Relaxed point defects in FeGaAlSe4 (I-4)

Each is one defect in a periodic cell, named by the atoms that it adds and removes. Nearby atoms may have rearranged, and its site needn't be the most stable one. Unless it was free, the lattice is the bulk crystal's, which may come from another functional.

One Ga vacancy (Al10Fe10Ga9Se40, net moment 0.9 μB), relaxed in r2SCAN:
69
Lattice="0 5.6558 10.6899 -5.6558 11.3115 0 -19.7951 14.1394 5.345" pbc="T T T"
Fe -5.647 11.305 0.04
Se -4.199 4.258 1.385
Se -7.062 12.735 1.445
Al -5.736 8.485 2.735
Al -11.312 14.161 2.659
Se -1.433 4.273 3.94
Se -12.734 9.97 3.917
Se -15.543 18.343 3.921
Se -4.211 7.042 3.956
Se -7.051 9.918 4.035
Se -15.556 12.659 3.958
Se -9.882 12.71 3.957
Se -12.73 15.602 3.954
Fe -8.441 8.517 5.273
Fe -14.136 14.123 5.342
Ga -16.969 16.973 5.34
Ga -11.291 16.983 5.338
Fe -19.79 19.82 5.329
Fe -2.878 8.521 5.435
Ga -11.305 11.287 5.356
Fe -8.457 14.12 5.376
Ga -22.671 22.602 5.355
Se -9.919 9.87 6.742
Se -4.292 9.919 6.655
Se -7.113 12.755 6.662
Se -15.598 15.533 6.732
Se -18.32 18.436 6.717
Se -12.695 18.406 6.734
Se -21.258 21.191 6.748
Se -12.681 12.72 6.752
Se -9.921 15.54 6.761
Se -24.024 24.018 6.78
Al -8.502 11.385 7.986
Al -19.698 16.974 8.048
Al -14.143 16.959 7.99
Al -19.812 22.615 8.024
Al -8.463 16.957 8.065
Se -7.078 9.866 9.228
Se -4.247 12.746 9.249
Se -9.947 12.773 9.323
Se -12.715 15.522 9.276
Se -7.036 15.493 9.309
Se -15.564 18.414 9.29
Se -9.887 18.422 9.313
Se -18.384 21.148 9.297
Se -21.244 24.062 9.294
Se -18.341 15.593 9.385
Fe -5.656 11.298 10.639
Ga -2.785 8.484 10.709
Ga -14.154 14.149 10.659
Ga -8.473 14.118 10.709
Fe -16.981 16.95 10.669
Fe -11.305 16.969 10.697
Ga -19.819 19.796 10.7
Ga -14.13 19.837 10.677
Fe -16.994 22.625 10.711
Se -7.095 12.672 12.068
Se -15.533 15.567 12.089
Se -9.837 15.581 12.096
Se -18.411 18.362 12.091
Se -12.776 18.389 12.083
Se -21.161 21.215 12.121
Se -15.52 21.223 12.098
Se -18.444 24.053 12.094
Al -11.306 14.161 13.348
Al -22.663 25.355 13.311
Al -16.956 19.794 13.385
Se -18.396 21.251 14.633
Se -21.171 24.002 14.645
